Relaxed structures: P-4m2 AlInAs2(100) [zincblende (110)] on P21/m HfS3(001)

3 cells of AlInAs2(100) on 4 of HfS3(001), with [011] along [010]; the film is strained by +0.4% and −0.5% in the plane and +0.1% along its normal. The learned potential PET-MAD placed the film on the substrate, for up to three pairs of terminations. DFT then relaxed up to 6 Å on each side of the interface, with the rest of the substrate held and the rest of the film rigid, and the same atoms of each slab alone.

The interface (18 Al, 36 As, 24 Hf, 18 In and 72 S atoms), relaxed in r2SCAN+rVV10:
168
Lattice="7.1818 0 0 0 10.1914 0 0 0 64" pbc="T T F"
S 0.893 1.917 7.631
S 4.484 1.917 7.631
S 0.899 4.937 7.621
S 4.49 4.937 7.621
S 0.893 7.012 7.631
S 4.484 7.012 7.631
S 0.899 10.032 7.621
S 4.49 10.032 7.621
Hf 2.691 0.877 9.18
Hf 6.282 0.877 9.18
Hf 2.691 5.973 9.18
Hf 6.282 5.973 9.18
S 2.692 3.425 10.081
S 6.283 3.425 10.081
S 2.692 8.521 10.081
S 6.283 8.521 10.081
S 0.897 0.874 11.028
S 4.488 0.874 11.028
S 0.897 5.97 11.028
S 4.488 5.97 11.028
Hf 0.898 3.423 11.926
Hf 4.489 3.423 11.926
Hf 0.898 8.519 11.926
Hf 4.489 8.519 11.926
S 2.693 2.38 13.471
S 6.284 2.38 13.471
S 2.693 4.452 13.486
S 6.284 4.452 13.486
S 2.693 7.475 13.471
S 6.284 7.475 13.471
S 2.693 9.548 13.486
S 6.284 9.548 13.486
S 0.898 1.025 16.529
S 4.489 1.025 16.529
S 0.898 3.098 16.544
S 4.489 3.098 16.544
S 0.898 6.12 16.529
S 4.489 6.12 16.529
S 0.898 8.193 16.544
S 4.489 8.193 16.544
Hf 2.693 2.054 18.09
Hf 6.284 2.054 18.09
Hf 2.693 7.149 18.09
Hf 6.284 7.149 18.09
S 2.693 4.603 18.991
S 6.284 4.603 18.991
S 2.693 9.698 18.991
S 6.284 9.698 18.991
S 0.898 2.053 19.943
S 4.489 2.053 19.943
S 0.898 7.149 19.943
S 4.489 7.149 19.943
Hf 0.898 4.602 20.844
Hf 4.489 4.602 20.844
Hf 0.898 9.698 20.844
Hf 4.489 9.698 20.844
S 2.693 0.535 22.405
S 6.284 0.535 22.405
S 2.693 3.558 22.39
S 6.284 3.558 22.39
S 2.693 5.631 22.405
S 6.284 5.631 22.405
S 2.693 8.654 22.39
S 6.284 8.654 22.39
S 0.898 2.203 25.447
S 4.489 2.203 25.447
S 0.898 7.299 25.447
S 4.489 7.299 25.447
S 0.898 4.276 25.463
S 4.489 4.276 25.463
S 0.898 9.372 25.463
S 4.489 9.372 25.463
Hf 2.693 3.232 27.008
Hf 6.284 3.232 27.008
Hf 2.693 8.328 27.008
Hf 6.284 8.328 27.008
S 6.236 0.687 27.937
S 2.614 0.683 27.963
S 2.732 5.77 27.995
S 6.355 5.782 27.968
S 0.902 3.225 28.82
S 4.503 3.236 28.776
S 0.908 8.321 28.894
S 4.477 8.336 28.866
Hf 4.429 0.799 29.777
Hf 4.601 5.69 29.831
Hf 0.793 0.757 29.865
Hf 0.953 5.658 29.883
S 6.208 2.107 31.134
S 2.831 4.235 31.102
S 2.689 2.071 31.175
S 6.322 4.321 31.208
S 5.984 9.647 31.206
S 6.42 6.872 31.325
S 2.884 6.996 31.325
S 2.197 9.828 31.694
Al 1.246 0.615 33.548
As 0.897 2.994 33.544
Al 3.018 4.021 33.517
As 3.497 6.443 33.452
Al 5.856 7.235 33.491
As 6.176 9.7 33.469
In 4.622 0.62 35.374
As 4.449 3.221 35.416
In 2.145 7.383 35.522
In 6.967 3.852 35.628
As 6.89 6.471 35.56
As 2.184 9.949 35.614
As 3.502 6.391 37.541
As 5.896 9.84 37.496
Al 1.013 0.549 37.609
Al 3.407 3.911 37.553
Al 5.786 7.359 37.574
As 1.131 2.993 37.661
In 4.604 0.539 39.648
As 4.501 3.159 39.646
In 6.998 3.936 39.648
As 6.895 6.556 39.646
In 2.21 7.333 39.648
As 2.107 9.953 39.646
Al 1.012 0.536 41.719
As 1.118 3.004 41.721
Al 3.406 3.933 41.719
As 3.512 6.401 41.721
Al 5.8 7.33 41.719
As 5.906 9.799 41.721
In 4.604 0.539 43.794
As 4.501 3.159 43.792
In 6.998 3.936 43.794
As 6.895 6.556 43.792
In 2.21 7.333 43.794
As 2.107 9.953 43.792
Al 1.012 0.536 45.864
As 1.118 3.004 45.866
Al 3.406 3.933 45.864
As 3.512 6.401 45.866
Al 5.8 7.33 45.864
As 5.906 9.799 45.866
In 4.604 0.539 47.94
As 4.501 3.159 47.937
In 6.998 3.936 47.94
As 6.895 6.556 47.937
In 2.21 7.333 47.94
As 2.107 9.953 47.937
Al 1.012 0.536 50.01
As 1.118 3.004 50.012
Al 3.406 3.933 50.01
As 3.512 6.401 50.012
Al 5.8 7.33 50.01
As 5.906 9.799 50.012
In 4.593 0.547 52.057
As 4.479 3.173 52.095
In 6.987 3.945 52.057
As 6.873 6.57 52.095
In 2.199 7.342 52.057
As 2.085 9.968 52.095
Al 1.012 0.537 54.221
As 1.115 3.009 54.154
Al 3.406 3.934 54.221
As 3.509 6.406 54.154
Al 5.8 7.332 54.221
As 5.903 9.803 54.154
In 4.246 0.793 55.751
In 6.64 4.19 55.751
In 1.852 7.587 55.751
As 4.321 3.284 56.408
As 6.714 6.681 56.408
As 1.927 10.078 56.408

The strained slab of P-4m2 AlInAs2(100) [zincblende (110)] alone (18 Al, 36 As and 18 In atoms), relaxed in r2SCAN+rVV10:
72
Lattice="7.1818 0 0 0 10.1914 0 0 0 38.4" pbc="T T F"
As 1.012 3.101 7.552
As 3.406 6.499 7.552
As 5.8 9.896 7.552
Al 0.692 0.784 8.312
Al 3.085 4.181 8.312
Al 5.479 7.579 8.312
In 4.644 0.533 9.793
In 7.038 3.931 9.793
In 2.25 7.328 9.793
As 4.535 3.153 9.975
As 6.929 6.55 9.975
As 2.141 9.947 9.975
Al 1.015 0.558 12.026
As 1.103 3.039 11.961
Al 3.409 3.955 12.026
As 3.497 6.436 11.961
Al 5.803 7.352 12.026
As 5.891 9.834 11.961
In 4.616 0.549 14.072
As 4.513 3.169 14.07
In 7.01 3.946 14.072
As 6.907 6.566 14.07
In 2.222 7.343 14.072
As 2.119 9.964 14.07
Al 1.024 0.546 16.143
As 1.13 3.015 16.144
Al 3.418 3.943 16.143
As 3.524 6.412 16.144
Al 5.812 7.341 16.143
As 5.918 9.809 16.144
In 4.616 0.549 18.218
As 4.513 3.169 18.216
In 7.01 3.946 18.218
As 6.907 6.566 18.216
In 2.222 7.343 18.218
As 2.119 9.964 18.216
Al 1.024 0.546 20.288
As 1.13 3.015 20.29
Al 3.418 3.943 20.288
As 3.524 6.412 20.29
Al 5.812 7.341 20.288
As 5.918 9.809 20.29
In 4.616 0.549 22.364
As 4.513 3.169 22.361
In 7.01 3.946 22.364
As 6.907 6.566 22.361
In 2.222 7.343 22.364
As 2.119 9.964 22.361
Al 1.024 0.546 24.434
As 1.13 3.015 24.436
Al 3.418 3.943 24.434
As 3.524 6.412 24.436
Al 5.812 7.341 24.434
As 5.918 9.809 24.436
In 4.605 0.558 26.481
As 4.491 3.184 26.519
In 6.999 3.955 26.481
As 6.885 6.581 26.519
In 2.211 7.352 26.481
As 2.097 9.978 26.519
Al 1.024 0.548 28.645
As 1.127 3.019 28.578
Al 3.418 3.945 28.645
As 3.521 6.417 28.578
Al 5.812 7.342 28.645
As 5.915 9.814 28.578
In 4.259 0.803 30.175
In 6.652 4.2 30.175
In 1.865 7.598 30.175
As 4.333 3.294 30.832
As 6.727 6.692 30.832
As 1.939 10.089 30.832

The interface (18 Al, 36 As, 24 Hf, 18 In and 72 S atoms), relaxed in r2SCAN+rVV10:
168
Lattice="7.1818 0 0 0 10.1914 0 0 0 64" pbc="T T F"
S 0.893 1.917 6.975
S 4.484 1.917 6.975
S 0.899 4.937 6.965
S 4.49 4.937 6.965
S 0.893 7.012 6.975
S 4.484 7.012 6.975
S 0.899 10.032 6.965
S 4.49 10.032 6.965
Hf 2.691 0.877 8.524
Hf 6.282 0.877 8.524
Hf 2.691 5.973 8.524
Hf 6.282 5.973 8.524
S 2.692 3.425 9.425
S 6.283 3.425 9.425
S 2.692 8.521 9.425
S 6.283 8.521 9.425
S 0.897 0.874 10.372
S 4.488 0.874 10.372
S 0.897 5.97 10.372
S 4.488 5.97 10.372
Hf 0.898 3.423 11.27
Hf 4.489 3.423 11.27
Hf 0.898 8.519 11.27
Hf 4.489 8.519 11.27
S 2.693 2.38 12.815
S 6.284 2.38 12.815
S 2.693 4.452 12.83
S 6.284 4.452 12.83
S 2.693 7.475 12.815
S 6.284 7.475 12.815
S 2.693 9.548 12.83
S 6.284 9.548 12.83
S 0.898 1.025 15.873
S 4.489 1.025 15.873
S 0.898 3.098 15.888
S 4.489 3.098 15.888
S 0.898 6.12 15.873
S 4.489 6.12 15.873
S 0.898 8.193 15.888
S 4.489 8.193 15.888
Hf 2.693 2.054 17.433
Hf 6.284 2.054 17.433
Hf 2.693 7.149 17.433
Hf 6.284 7.149 17.433
S 2.693 4.603 18.335
S 6.284 4.603 18.335
S 2.693 9.698 18.335
S 6.284 9.698 18.335
S 0.898 2.053 19.287
S 4.489 2.053 19.287
S 0.898 7.149 19.287
S 4.489 7.149 19.287
Hf 0.898 4.602 20.188
Hf 4.489 4.602 20.188
Hf 0.898 9.698 20.188
Hf 4.489 9.698 20.188
S 2.693 0.535 21.749
S 6.284 0.535 21.749
S 2.693 3.558 21.733
S 6.284 3.558 21.733
S 2.693 5.631 21.749
S 6.284 5.631 21.749
S 2.693 8.654 21.733
S 6.284 8.654 21.733
S 0.898 2.203 24.791
S 4.489 2.203 24.791
S 0.898 4.276 24.807
S 4.489 4.276 24.807
S 0.898 7.299 24.791
S 4.489 7.299 24.791
S 0.898 9.372 24.807
S 4.489 9.372 24.807
Hf 2.693 3.232 26.352
Hf 6.284 3.232 26.352
Hf 2.693 8.328 26.352
Hf 6.284 8.328 26.352
S 2.691 5.769 27.25
S 6.287 5.791 27.245
S 2.697 0.68 27.258
S 6.285 0.69 27.26
S 0.903 3.231 28.209
S 4.484 3.23 28.209
S 0.894 8.326 28.208
S 4.494 8.329 28.207
Hf 0.904 0.681 29.117
Hf 4.488 0.686 29.121
Hf 0.893 5.779 29.109
Hf 4.494 5.778 29.099
S 2.696 1.763 30.64
S 6.271 4.676 30.56
S 2.705 6.883 30.555
S 6.285 9.796 30.639
S 6.297 1.686 30.712
S 2.696 9.875 30.714
S 2.688 4.816 30.774
S 6.288 6.746 30.754
As 4.534 0.741 33.81
As 6.941 4.138 33.823
As 2.124 7.555 33.806
In 6.874 1.634 34.399
In 2.112 5.037 34.35
In 4.48 8.426 34.384
As 1.329 0.467 36.026
Al 3.625 1.392 35.988
As 3.727 3.872 36.011
Al 6.031 4.786 35.999
As 6.111 7.265 36.023
Al 1.232 8.179 36.002
As 4.686 0.636 38.104
In 0.014 1.407 38.117
As 7.087 4.03 38.112
In 2.415 4.8 38.109
As 2.295 7.423 38.111
In 4.802 8.203 38.117
As 1.315 0.478 40.184
Al 3.603 1.407 40.182
As 3.709 3.876 40.184
Al 5.997 4.804 40.182
As 6.103 7.273 40.184
Al 1.209 8.202 40.182
As 4.698 0.633 42.255
In 0.013 1.41 42.257
As 7.092 4.03 42.255
In 2.407 4.807 42.257
As 2.304 7.427 42.255
In 4.801 8.204 42.257
As 1.315 0.478 44.33
Al 3.603 1.407 44.328
As 3.709 3.876 44.33
Al 5.997 4.804 44.328
As 6.103 7.273 44.33
Al 1.209 8.202 44.328
As 4.698 0.633 46.401
In 0.013 1.41 46.403
As 7.092 4.03 46.401
In 2.407 4.807 46.403
As 2.304 7.427 46.401
In 4.801 8.204 46.403
As 1.315 0.478 48.475
Al 3.603 1.407 48.474
As 3.709 3.876 48.475
Al 5.997 4.804 48.474
As 6.103 7.273 48.475
Al 1.209 8.202 48.474
As 4.698 0.633 50.546
In 0.013 1.41 50.549
As 7.092 4.03 50.546
In 2.407 4.807 50.549
As 2.304 7.427 50.546
In 4.801 8.204 50.549
Al 3.59 1.421 52.591
Al 5.984 4.819 52.591
Al 1.197 8.216 52.591
As 1.295 0.5 52.65
As 3.689 3.897 52.65
As 6.083 7.294 52.65
As 4.72 0.619 54.634
As 7.114 4.016 54.634
As 2.326 7.413 54.634
In 0.041 1.395 54.817
In 2.435 4.792 54.817
In 4.829 8.189 54.817
Al 3.279 1.638 56.301
Al 5.673 5.035 56.301
Al 0.885 8.432 56.301
As 1.205 0.558 57.05
As 3.599 3.955 57.05
As 5.993 7.353 57.05

The strained slab of P-4m2 AlInAs2(100) [zincblende (110)] alone (18 Al, 36 As and 18 In atoms), relaxed in r2SCAN+rVV10:
72
Lattice="7.1818 0 0 0 10.1914 0 0 0 38.4" pbc="T T F"
As 4.521 0.752 7.567
As 6.917 4.147 7.57
As 2.13 7.545 7.57
In 6.841 1.656 8.225
In 2.052 5.055 8.227
In 4.448 8.453 8.226
As 1.319 0.477 9.822
Al 3.609 1.402 9.755
As 3.711 3.873 9.822
Al 6.001 4.799 9.755
As 6.105 7.27 9.823
Al 1.214 8.196 9.755
As 4.681 0.64 11.882
In 0.008 1.411 11.92
As 7.076 4.037 11.881
In 2.402 4.809 11.921
As 2.287 7.435 11.882
In 4.795 8.206 11.921
As 1.32 0.471 13.966
Al 3.608 1.4 13.965
As 3.714 3.868 13.966
Al 6.002 4.797 13.965
As 6.108 7.265 13.966
Al 1.214 8.194 13.965
As 4.704 0.626 16.038
In 0.018 1.403 16.04
As 7.098 4.023 16.038
In 2.412 4.8 16.04
As 2.31 7.42 16.038
In 4.806 8.197 16.04
As 1.32 0.471 18.112
Al 3.608 1.4 18.11
As 3.714 3.868 18.112
Al 6.002 4.797 18.11
As 6.108 7.265 18.112
Al 1.214 8.194 18.11
As 4.704 0.626 20.183
In 0.018 1.403 20.186
As 7.098 4.023 20.183
In 2.412 4.8 20.186
As 2.31 7.42 20.183
In 4.806 8.197 20.186
As 1.32 0.471 22.258
Al 3.608 1.4 22.256
As 3.714 3.868 22.258
Al 6.002 4.797 22.256
As 6.108 7.265 22.258
Al 1.214 8.194 22.256
As 4.704 0.626 24.329
In 0.018 1.403 24.332
As 7.098 4.023 24.329
In 2.412 4.8 24.332
As 2.31 7.42 24.329
In 4.806 8.197 24.332
As 1.3 0.493 26.433
Al 3.595 1.414 26.374
As 3.694 3.89 26.433
Al 5.989 4.811 26.374
As 6.088 7.287 26.433
Al 1.202 8.208 26.374
As 4.725 0.612 28.417
As 7.119 4.009 28.417
As 2.332 7.406 28.417
In 0.046 1.387 28.599
In 2.44 4.785 28.599
In 4.834 8.182 28.599
Al 3.284 1.631 30.083
Al 5.678 5.028 30.083
Al 0.89 8.425 30.083
As 1.211 0.551 30.833
As 3.604 3.948 30.833
As 5.998 7.345 30.833
